Relaxed structures: ZrGe2 on CdSe(10-10)

The contact is strained to fit the semiconductor's face, in one or more orientations, and the learned potential PET-MAD chose the terminations. DFT then relaxed each cell, with the semiconductor's middle held.

A periodic cell with two interfaces (Cd35Ge56Se44Zr35), relaxed in r2SCAN:
170
Lattice="4.3461 7.0889 0 -8.6922 7.0889 0 3.2479 1.6754 43.2448" pbc="T T T"
Se 0 0.879 0.627
Cd 0 3.544 0.627
Se -4.346 7.968 0.627
Se 0 7.968 0.627
Cd -4.346 10.633 0.627
Cd 0 10.633 0.627
Se -4.346 4.424 3.136
Se 0 4.424 3.136
Cd -4.346 7.088 3.136
Cd 0 7.088 3.136
Cd 4.346 7.089 3.136
Se -4.346 11.513 3.136
Cd -2.173 3.544 4.391
Cd 2.173 3.544 4.391
Se -6.519 7.968 4.391
Se -2.173 7.968 4.391
Se 2.173 7.968 4.391
Cd -2.173 10.633 4.391
Cd -6.386 7.047 6.845
Cd 2.183 7.026 6.842
Se 2.158 4.382 6.94
Cd -2.313 7.111 6.879
Se -2.162 4.416 6.961
Se -2.182 11.458 6.968
Se 0.044 0.861 7.958
Se -0.016 7.922 7.981
Cd -4.384 10.41 8.091
Cd -0.005 3.492 8.201
Se -4.377 7.822 8.25
Cd 0.027 10.576 8.151
Cd 4.586 6.899 10.315
Cd 0.035 6.814 10.368
Se -4.567 11.41 10.674
Se -0.023 4.231 10.857
Se 0.065 11.193 11.027
Se -2.398 7.831 11.051
Se -6.116 7.49 11.35
Se 2.206 8.073 11.253
Zr -2.333 10.379 11.516
Zr -5.175 5.719 13.313
Zr 0.99 9.643 13.27
Zr -0.091 4.572 13.412
Zr 2.919 6.662 13.423
Zr -6.987 8.547 13.534
Zr -2.043 7.678 13.615
Ge 2.554 4.05 13.995
Ge -2.654 5.084 13.982
Ge -0.814 2.09 14.121
Ge 0.447 7.125 14.143
Ge -1.619 10.274 14.087
Ge -3.367 12.936 14.093
Ge -4.454 8.325 14.252
Ge 1.408 5.545 15.817
Ge 4.49 7.6 15.842
Ge -1.759 3.607 15.854
Ge -3.594 6.589 15.86
Ge -0.498 8.698 15.856
Ge -5.472 9.716 15.944
Ge -2.353 11.704 15.944
Zr -1.09 6.118 16.723
Zr 2 8.137 16.744
Zr 0.719 3.06 16.756
Zr 3.862 5.125 16.781
Zr -6.063 7.143 16.788
Zr -2.974 9.142 16.771
Zr 0.129 11.19 16.788
Ge 1.676 1.565 19.002
Ge 2.298 4.088 18.984
Ge -0.183 4.599 18.98
Ge -2.661 5.105 18.974
Ge 2.927 6.626 18.991
Ge 0.443 7.129 18.963
Ge -2.041 7.63 18.979
Ge -4.526 8.148 18.983
Ge 3.54 9.15 18.972
Ge 1.062 9.656 18.99
Ge -1.417 10.175 18.984
Ge -3.903 10.676 19.005
Ge -0.796 12.705 19.011
Ge -3.282 13.207 18.99
Zr -1.732 3.586 21.207
Zr 1.37 5.61 21.209
Zr -3.591 6.626 21.216
Zr 4.475 7.635 21.216
Zr -0.49 8.649 21.206
Zr -5.459 9.662 21.217
Zr -2.354 11.688 21.22
Ge 0.747 3.079 22.059
Ge 3.854 5.104 22.059
Ge -1.109 6.119 22.058
Ge 1.991 8.144 22.055
Ge -2.972 9.155 22.057
Ge 0.133 11.182 22.052
Ge -1.731 14.218 22.058
Ge 1.68 1.558 23.799
Ge -0.185 4.6 23.802
Ge 2.924 6.626 23.799
Ge -2.043 7.636 23.802
Ge 1.061 9.665 23.799
Ge -3.901 10.672 23.801
Ge -0.799 12.697 23.803
Zr 2.304 4.09 24.629
Zr 0.44 7.138 24.646
Zr -4.525 8.139 24.642
Zr 3.541 9.155 24.649
Zr -3.283 13.203 24.642
Zr -2.667 5.102 24.658
Zr -1.418 10.172 24.657
Ge 0.754 3.078 26.835
Ge 3.858 5.105 26.845
Ge -1.113 6.121 26.849
Ge -2.974 9.153 26.848
Ge 1.372 5.611 26.855
Ge -3.597 6.62 26.889
Ge 4.477 7.631 26.872
Ge 1.986 8.154 26.867
Ge -0.487 8.656 26.895
Ge -5.453 9.661 26.859
Ge 2.605 10.672 26.897
Ge 0.131 11.178 26.89
Ge -2.349 11.691 26.888
Ge -1.729 14.209 26.856
Zr 1.72 1.574 29.018
Zr -0.153 4.608 29.02
Zr 2.89 6.607 29.023
Zr -2.042 7.65 29.044
Zr -3.918 10.662 29.034
Zr 1.04 9.651 29.136
Zr -0.805 12.7 29.091
Se 3.605 9.149 30.07
Se 2.304 4.091 30.183
Se 0.433 7.088 30.172
Se -4.53 8.153 30.197
Se -1.477 10.161 30.186
Se 1.719 12.241 30.166
Se -3.331 13.221 30.177
Se 1.255 9.579 32.617
Cd -2.063 12.946 32.667
Cd 0.473 12.029 32.813
Cd 3.938 9.494 32.853
Se 1.061 5.917 34.836
Cd 5.439 8.753 34.932
Se 5.434 6.028 35.048
Cd 1.094 8.516 35.078
Se 1.17 13.138 35.169
Cd -3.28 8.567 35.729
Se 3.174 2.586 36.34
Cd 3.128 5.317 36.291
Se -1.021 9.646 36.335
Cd -1.099 12.331 36.349
Cd -0.913 5.132 36.354
Se 3.214 9.566 36.382
Se -1.098 6.099 38.854
Se 3.248 6.099 38.854
Cd -5.444 8.764 38.854
Cd -1.098 8.764 38.854
Cd 3.248 8.764 38.854
Se -1.098 13.188 38.854
Cd 1.075 5.22 40.108
Se -3.271 9.644 40.108
Se 1.075 9.644 40.108
Se 5.421 9.644 40.108
Cd -3.271 12.308 40.108
Cd 1.075 12.308 40.108
Se 1.075 6.099 42.618
Se 5.421 6.099 42.618
Cd -3.271 8.764 42.618
Cd 1.075 8.764 42.618
Cd 5.421 8.764 42.618
Se 1.075 13.188 42.618

A periodic cell with two interfaces (Cd36Ge56Se44Zr34), relaxed in r2SCAN:
170
Lattice="4.3461 7.0889 0 -8.6922 7.0889 0 -0.6011 1.1655 42.7594" pbc="T T T"
Se 0 0.879 0.627
Cd 0 3.544 0.627
Se -4.346 7.968 0.627
Se 0 7.968 0.627
Cd -4.346 10.633 0.627
Cd 0 10.633 0.627
Se -4.346 4.424 3.136
Se 0 4.424 3.136
Cd -4.346 7.088 3.136
Cd 0 7.089 3.136
Se -4.346 11.513 3.136
Cd -4.346 14.177 3.136
Cd -2.173 3.544 4.391
Se -6.519 7.968 4.391
Se -2.173 7.968 4.391
Se 2.173 7.968 4.391
Cd -6.519 10.633 4.391
Cd -2.173 10.633 4.391
Cd -2.135 6.962 6.831
Cd 2.149 7 6.827
Se 2.09 4.36 6.932
Cd -6.488 7.078 6.902
Se -2.134 11.512 6.939
Se -2.191 4.326 7.007
Se -0.034 0.863 7.98
Se 0.005 7.912 8.018
Se -4.266 8.023 7.99
Cd -4.359 10.67 8.08
Cd -0.039 10.603 8.327
Cd -0.016 3.505 8.404
Cd -4.51 14.128 10.449
Cd 0.153 6.818 10.489
Cd -3.884 7.554 10.539
Se -4.606 11.529 10.655
Se -0.035 4.287 10.938
Se -4.543 4.945 10.854
Se 1.985 8.719 11.019
Se -1.615 8.932 11.003
Se -6.563 8.254 11.08
Zr 1.132 2.682 13.044
Zr -3.906 3.432 12.986
Zr -5.526 6.589 13.051
Zr -4.51 11.707 13.203
Zr 2.469 7.766 13.364
Zr -2.524 8.557 13.351
Ge 1.594 5.286 13.814
Ge -2.938 5.881 13.774
Ge -1.381 3.365 13.919
Ge -8.07 7.144 13.86
Ge -5.054 9.153 13.917
Ge -1.986 11.181 13.908
Ge -0.039 7.926 14.06
Ge -4.681 5.082 15.544
Ge 0.233 4.149 15.593
Ge -6.587 8.143 15.645
Ge 1.498 9.181 15.625
Ge -5.34 13.182 15.62
Ge -1.629 7.037 15.673
Ge -3.5 10.158 15.689
Zr -0.378 1.548 16.539
Zr -4.098 7.615 16.522
Zr -0.995 9.655 16.54
Zr -5.987 10.664 16.538
Zr -2.838 12.682 16.516
Zr -2.251 4.577 16.61
Zr 0.892 6.634 16.579
Ge -5.651 6.61 18.744
Ge -4.405 11.681 18.745
Ge -1.299 3.066 18.792
Ge -3.794 3.574 18.769
Ge 1.801 5.088 18.786
Ge -0.681 5.601 18.776
Ge -3.172 6.115 18.792
Ge -8.133 7.122 18.765
Ge 2.421 7.631 18.759
Ge -0.064 8.137 18.787
Ge -2.548 8.641 18.753
Ge -5.033 9.145 18.767
Ge -7.516 9.651 18.752
Ge -1.925 11.176 18.769
Zr 0.25 4.081 21
Zr -4.724 5.096 20.999
Zr -1.615 7.122 20.999
Zr -6.58 8.135 20.983
Zr 1.488 9.143 21.002
Zr -3.479 10.163 20.983
Zr -5.338 13.198 20.988
Ge -0.371 1.549 21.87
Ge -2.236 4.586 21.867
Ge 0.871 6.613 21.871
Ge -4.101 7.631 21.867
Ge -0.995 9.653 21.866
Ge -5.96 10.666 21.869
Ge -2.86 12.695 21.863
Ge -3.786 3.573 23.573
Ge -0.68 5.598 23.573
Ge -5.656 6.619 23.571
Ge 2.422 7.626 23.575
Ge -2.544 8.642 23.571
Ge -7.515 9.653 23.576
Ge -4.412 11.685 23.571
Zr -3.165 6.108 24.423
Zr -0.057 8.134 24.447
Zr -5.031 9.152 24.43
Zr -1.927 11.173 24.431
Zr -1.305 3.063 24.453
Zr 1.8 5.102 24.453
Zr -8.139 7.121 24.454
Ge 0.247 4.089 26.642
Ge -4.718 5.087 26.628
Ge -1.617 7.126 26.629
Ge -6.579 8.134 26.637
Ge -3.479 10.164 26.642
Ge -0.382 1.542 26.705
Ge -2.239 4.591 26.669
Ge 0.878 6.627 26.696
Ge -4.097 7.629 26.65
Ge 1.494 9.14 26.684
Ge -0.992 9.658 26.669
Ge -5.956 10.668 26.668
Ge -2.864 12.683 26.676
Ge -5.345 13.206 26.698
Zr -3.803 3.584 28.84
Zr -0.698 5.631 28.82
Zr -5.612 6.599 28.804
Zr -2.56 8.641 28.818
Zr -7.497 9.659 28.815
Zr -4.409 11.651 28.869
Zr 2.405 7.635 28.982
Se 1.735 5.036 29.941
Se -8.038 7.097 29.933
Se -1.27 3.157 29.959
Se -3.169 6.11 29.975
Se -0.136 8.156 29.97
Se -5.026 9.112 29.966
Se -1.923 11.176 29.992
Se 2.491 7.578 32.123
Cd 0.171 2.033 32.297
Cd -4.262 12.48 32.28
Cd -6.328 10.737 32.621
Se -2.785 5.432 34.375
Se -2.721 12.835 34.511
Cd 1.53 7.886 34.59
Cd -7.079 8.39 34.743
Se 1.486 5.26 34.797
Cd -2.716 7.84 35.172
Cd -4.884 4.752 35.795
Se -0.533 9.115 35.8
Se -0.72 1.944 35.857
Cd -0.813 4.608 35.906
Se -4.835 9.211 35.862
Cd -4.831 11.945 35.855
Cd -0.601 1.165 38.368
Se -4.947 5.589 38.368
Se -0.601 5.589 38.368
Cd -4.947 8.254 38.368
Cd -0.601 8.254 38.368
Se -4.947 12.678 38.368
Cd -2.774 4.71 39.623
Cd 1.572 4.71 39.623
Se -7.12 9.134 39.623
Se -2.774 9.134 39.623
Se 1.572 9.134 39.623
Cd -2.774 11.798 39.623
Se -2.774 5.589 42.132
Se 1.572 5.589 42.132
Cd -7.12 8.254 42.132
Cd -2.774 8.254 42.132
Cd 1.572 8.254 42.132
Se -2.774 12.678 42.132
